Relaxed structures: Fm-3m CaF2(111) on I41/a SrAu2O4(110)

7 cells of CaF2(111) on 2 of SrAu2O4(110), with [1-21] along [1-11]; the film is strained by +5.0% and −4.9% in the plane and +0.5% along its normal. The learned potential PET-MAD placed the film on the substrate, for up to three pairs of terminations. DFT then relaxed up to 6 Å on each side of the interface, with the rest of the substrate held and the rest of the film rigid, and the same atoms of each slab alone.

The interface (36 Au, 42 Ca, 84 F, 72 O and 18 Sr atoms), relaxed in r2SCAN+rVV10:
252
Lattice="6.7145 0 0 -2.0689 13.2686 0 0 0 51.84" pbc="T T F"
Au 0.878 2.784 6.803
Au -0.156 9.419 6.803
O 2.273 1.51 7.123
O 1.238 8.145 7.123
O 5.891 2.565 7.549
O 4.857 9.199 7.549
Sr 5.562 6.555 7.953
Sr 4.528 13.19 7.953
O 4.19 0.117 8.185
O 3.156 6.751 8.185
O 4.472 4.502 8.605
O 3.438 11.136 8.605
Au 3.2 1.682 8.877
Au 2.604 4.982 8.912
Au 2.166 8.316 8.877
Au 1.57 11.617 8.912
O 0.694 5.542 9.39
O -0.34 12.176 9.39
O 2.1 3.187 9.644
O 1.065 9.821 9.644
Sr 6.158 3.355 9.959
Sr 5.124 9.99 9.959
O -0.01 0.774 10.312
O -1.044 7.408 10.312
O 4.2 1.76 10.614
O 3.166 8.395 10.614
Au 1.671 0.002 11.073
Au 5.03 0.007 11.115
Au 0.637 6.636 11.073
Au 3.995 6.641 11.115
O 4.813 4.882 11.634
O 3.778 11.516 11.634
O 2.309 5.877 11.887
O 1.274 12.511 11.887
Sr 2.825 3.318 12.134
Sr 1.791 9.952 12.134
O 0.241 3.437 12.477
O -0.793 10.071 12.477
O 1.606 1.11 12.765
O 0.572 7.744 12.765
Au -0.259 1.659 13.273
Au -0.776 4.976 13.273
Au -1.293 8.293 13.273
Au -1.81 11.61 13.273
O 4.591 2.207 13.781
O 3.556 8.841 13.781
O 4.922 6.515 14.069
O 3.887 13.149 14.069
Sr 3.357 0 14.365
Sr 2.323 6.634 14.365
O 2.841 4.085 14.66
O 1.807 10.719 14.66
O 0.332 5.075 14.949
O -0.702 11.71 14.949
Au 1.161 3.317 15.456
Au 4.519 3.317 15.456
Au 0.127 9.952 15.456
Au 3.484 9.952 15.456
O 1.991 1.559 15.964
O 0.956 8.193 15.964
O 6.196 2.55 16.253
O 5.162 9.184 16.253
Sr 0 0 16.548
Sr -1.034 6.634 16.548
O 4.116 0.119 16.844
O 3.081 6.754 16.844
O 4.446 4.427 17.132
O 3.412 11.062 17.132
Au 3.099 1.659 17.64
Au 2.581 4.976 17.64
Au 2.064 8.293 17.64
Au 1.547 11.61 17.64
O 0.716 5.524 18.148
O -0.318 12.159 18.148
O 2.082 3.198 18.436
O 1.047 9.832 18.436
Sr -0.517 3.317 18.732
Sr -1.552 9.952 18.732
O 0.001 0.768 19.027
O -1.033 7.402 19.027
O 4.207 1.758 19.316
O 3.172 8.393 19.316
Au 1.679 0 19.823
Au 5.036 0 19.823
Au 0.644 6.634 19.823
Au 4.001 6.634 19.823
O 4.831 4.876 20.331
O 3.796 11.51 20.331
O 2.322 5.867 20.619
O 1.287 12.501 20.619
Sr 2.845 3.292 20.885
Sr 1.784 9.973 20.907
O 0.276 3.406 21.166
O -0.812 10.113 21.233
O 1.63 1.059 21.538
O 0.584 7.758 21.479
Au -0.728 4.967 21.941
Au -0.237 1.643 21.975
Au -1.277 8.317 21.979
Au 4.837 11.607 22.059
O 4.638 2.248 22.393
O 3.591 8.939 22.41
O 4.962 6.515 22.756
O 3.837 13.171 22.836
Sr 2.343 6.635 22.992
Sr 1.245 13.179 23.231
O 2.959 4.184 23.333
O 1.602 10.597 23.441
O 0.442 5.062 23.551
O -0.885 11.682 23.829
Au 4.654 3.407 24.033
Au 1.33 3.398 24.184
Au 3.246 9.724 24.24
Au -0.103 9.878 24.243
O 0.719 8.069 24.474
O -0.381 2.585 24.817
O 2.209 1.727 24.88
O 4.949 8.991 25.003
Sr -0.949 6.292 25.209
Sr 6.594 0.112 25.3
O 4.198 4.114 25.874
O 4.094 0.108 26.003
O 2.407 9.909 26.047
Au 3.749 2.03 26.105
Au 1.812 7.983 26.073
O 1.308 6.107 26.182
F 1.233 0.18 27.323
F 5.338 2.089 27.523
F 5.641 6.074 27.657
F 3.365 11.702 27.735
F 2.914 7.867 27.773
F -0.366 9.788 27.825
F 2.242 3.865 27.943
Ca 4.455 4.183 28.337
Ca 4.293 0.158 28.445
Ca 1.304 5.807 28.44
Ca 1.909 9.947 28.368
Ca 0.976 2.111 28.546
Ca 5.086 8.002 28.599
Ca -1.351 11.627 28.622
F 3.133 1.871 29.249
F -0.103 4.026 29.19
F 0.86 11.801 29.217
F 3.53 5.987 29.322
F 0.547 7.808 29.259
F 6.399 0.36 29.393
F 4.026 9.818 29.367
F 4.483 3.9 30.74
F 1.015 2.11 30.847
F 1.318 5.783 30.846
F 4.986 7.767 30.835
F 1.769 9.705 30.768
F 4.233 0.126 30.903
F -1.353 11.57 30.887
Ca 3.247 2.065 31.6
Ca 0.027 3.981 31.614
Ca 3.581 5.823 31.605
Ca 0.486 7.768 31.599
Ca 0.856 11.579 31.649
Ca 6.427 0.203 31.675
Ca 3.996 9.651 31.662
F 1.944 0.222 32.429
F 5.471 2.127 32.428
F 2.305 3.984 32.43
F -0.912 5.879 32.413
F 2.684 7.787 32.391
F -0.471 9.675 32.422
F 3.072 11.557 32.449
F 6.443 0.086 33.97
F 3.27 1.982 33.97
F 0.097 3.877 33.97
F 3.638 5.773 33.97
F 0.465 7.668 33.97
F 4.006 9.564 33.97
F 0.833 11.459 33.97
Ca 1.96 0.118 34.765
Ca 5.501 2.014 34.765
Ca 2.328 3.909 34.765
Ca -0.846 5.805 34.765
Ca 2.696 7.7 34.765
Ca -0.478 9.596 34.765
Ca 3.064 11.491 34.765
F 4.19 0.148 35.561
F 1.017 2.044 35.561
F 4.558 3.939 35.561
F 1.385 5.835 35.561
F 4.926 7.73 35.561
F 1.753 9.626 35.561
F -1.42 11.521 35.561
F 1.967 0.086 37.118
F 5.508 1.982 37.118
F 2.335 3.877 37.118
F -0.838 5.773 37.118
F 2.703 7.668 37.118
F -0.47 9.564 37.118
F 3.071 11.459 37.118
Ca 4.198 0.118 37.914
Ca 1.024 2.014 37.914
Ca 4.566 3.909 37.914
Ca 1.392 5.805 37.914
Ca 4.934 7.7 37.914
Ca 1.761 9.596 37.914
Ca -1.413 11.491 37.914
F 6.428 0.148 38.71
F 3.255 2.044 38.71
F 0.082 3.939 38.71
F 3.623 5.835 38.71
F 0.45 7.73 38.71
F 3.991 9.626 38.71
F 0.818 11.521 38.71
F 4.218 0.028 40.264
F 1.045 1.924 40.264
F 4.586 3.819 40.264
F 1.413 5.715 40.264
F 4.955 7.611 40.264
F 1.781 9.506 40.264
F -1.392 11.402 40.264
Ca 6.446 0.05 41.066
Ca 3.273 1.945 41.066
Ca 0.1 3.841 41.066
Ca 3.641 5.736 41.066
Ca 0.468 7.632 41.066
Ca 4.009 9.527 41.066
Ca 0.836 11.423 41.066
F 1.963 0.073 41.864
F 5.504 1.968 41.864
F 2.331 3.864 41.864
F -0.843 5.759 41.864
F 2.699 7.655 41.864
F -0.474 9.55 41.864
F 3.067 11.446 41.864
F 3.29 1.847 43.392
F 0.117 3.743 43.392
F 3.658 5.638 43.392
F 0.485 7.534 43.392
F 4.026 9.429 43.392
F 0.853 11.325 43.392
F 4.394 13.22 43.392
Ca 5.519 1.877 44.195
Ca 2.345 3.772 44.195
Ca -0.828 5.668 44.195
Ca 2.714 7.563 44.195
Ca -0.46 9.459 44.195
Ca 3.082 11.354 44.195
Ca -0.091 13.25 44.195
F 1.03 1.867 45.019
F 4.571 3.763 45.019
F 1.398 5.658 45.019
F 4.939 7.554 45.019
F 1.766 9.449 45.019
F -1.407 11.345 45.019
F 2.134 13.24 45.019

The strained slab of Fm-3m CaF2(111) alone (42 Ca and 84 F atoms), relaxed in r2SCAN+rVV10:
126
Lattice="6.7145 0 0 -2.0689 13.2686 0 0 0 30.72" pbc="T T F"
F 1.986 0.262 6.708
F 5.528 2.158 6.708
F 2.352 4.052 6.71
F -0.82 5.949 6.709
F 2.722 7.844 6.707
F -0.451 9.74 6.709
F 3.091 11.635 6.709
Ca 4.207 0.25 7.518
Ca 1.034 2.147 7.518
Ca 4.575 4.041 7.518
Ca 1.401 5.937 7.518
Ca 4.942 7.833 7.518
Ca 1.77 9.728 7.518
Ca -1.403 11.624 7.518
F 6.44 0.281 8.317
F 3.268 2.176 8.317
F 0.094 4.072 8.317
F 3.635 5.966 8.316
F 0.461 7.863 8.317
F 4.003 9.759 8.317
F 0.831 11.654 8.317
F 4.225 0.165 9.846
F 1.052 2.061 9.845
F 4.593 3.956 9.846
F 1.419 5.851 9.846
F 4.96 7.746 9.845
F 1.788 9.642 9.845
F -1.385 11.538 9.846
Ca 6.454 0.186 10.646
Ca 3.28 2.081 10.646
Ca 0.107 3.977 10.646
Ca 3.648 5.872 10.646
Ca 0.475 7.768 10.646
Ca 4.017 9.663 10.646
Ca 0.844 11.559 10.646
F 1.969 0.208 11.441
F 5.511 2.104 11.441
F 2.337 3.999 11.441
F -0.836 5.895 11.441
F 2.705 7.79 11.441
F -0.468 9.686 11.441
F 3.074 11.581 11.441
F 6.469 0.09 12.99
F 3.296 1.986 12.99
F 0.123 3.881 12.99
F 3.664 5.777 12.99
F 0.491 7.672 12.99
F 4.032 9.568 12.99
F 0.859 11.463 12.99
Ca 1.986 0.122 13.786
Ca 5.527 2.018 13.786
Ca 2.354 3.913 13.786
Ca -0.819 5.809 13.786
Ca 2.722 7.704 13.786
Ca -0.451 9.6 13.786
Ca 3.09 11.495 13.786
F 4.217 0.152 14.582
F 1.043 2.048 14.582
F 4.585 3.943 14.582
F 1.411 5.839 14.582
F 4.953 7.734 14.582
F 1.78 9.63 14.582
F -1.394 11.525 14.582
F 1.993 0.09 16.139
F 5.534 1.986 16.139
F 2.361 3.881 16.139
F -0.812 5.777 16.139
F 2.729 7.672 16.139
F -0.444 9.568 16.139
F 3.097 11.463 16.139
Ca 4.224 0.122 16.935
Ca 1.051 2.018 16.935
Ca 4.592 3.913 16.935
Ca 1.419 5.809 16.935
Ca 4.96 7.704 16.935
Ca 1.787 9.6 16.935
Ca -1.386 11.495 16.935
F 6.455 0.152 17.731
F 3.282 2.048 17.731
F 0.108 3.943 17.731
F 3.65 5.839 17.731
F 0.476 7.734 17.731
F 4.018 9.63 17.731
F 0.845 11.525 17.731
F 4.245 0.032 19.284
F 1.071 1.928 19.284
F 4.613 3.823 19.284
F 1.44 5.719 19.284
F 4.981 7.614 19.284
F 1.808 9.51 19.284
F -1.366 11.406 19.284
Ca 6.472 0.054 20.087
Ca 3.299 1.949 20.087
Ca 0.126 3.845 20.087
Ca 3.667 5.74 20.087
Ca 0.494 7.636 20.087
Ca 4.035 9.531 20.087
Ca 0.862 11.427 20.087
F 1.989 0.077 20.884
F 5.53 1.972 20.884
F 2.357 3.868 20.884
F -0.816 5.763 20.884
F 2.725 7.659 20.884
F -0.448 9.554 20.884
F 3.093 11.45 20.884
F 3.316 1.851 22.413
F 0.143 3.747 22.413
F 3.684 5.642 22.413
F 0.511 7.538 22.413
F 4.052 9.433 22.413
F 0.879 11.329 22.413
F 4.42 13.224 22.413
Ca 5.545 1.881 23.216
Ca 2.372 3.776 23.216
Ca -0.801 5.672 23.216
Ca 2.74 7.567 23.216
Ca -0.433 9.463 23.216
Ca 3.108 11.358 23.216
Ca -0.065 13.254 23.216
F 1.056 1.871 24.04
F 4.598 3.767 24.04
F 1.424 5.662 24.04
F 4.966 7.558 24.04
F 1.792 9.453 24.04
F -1.381 11.349 24.04
F 2.161 13.244 24.04
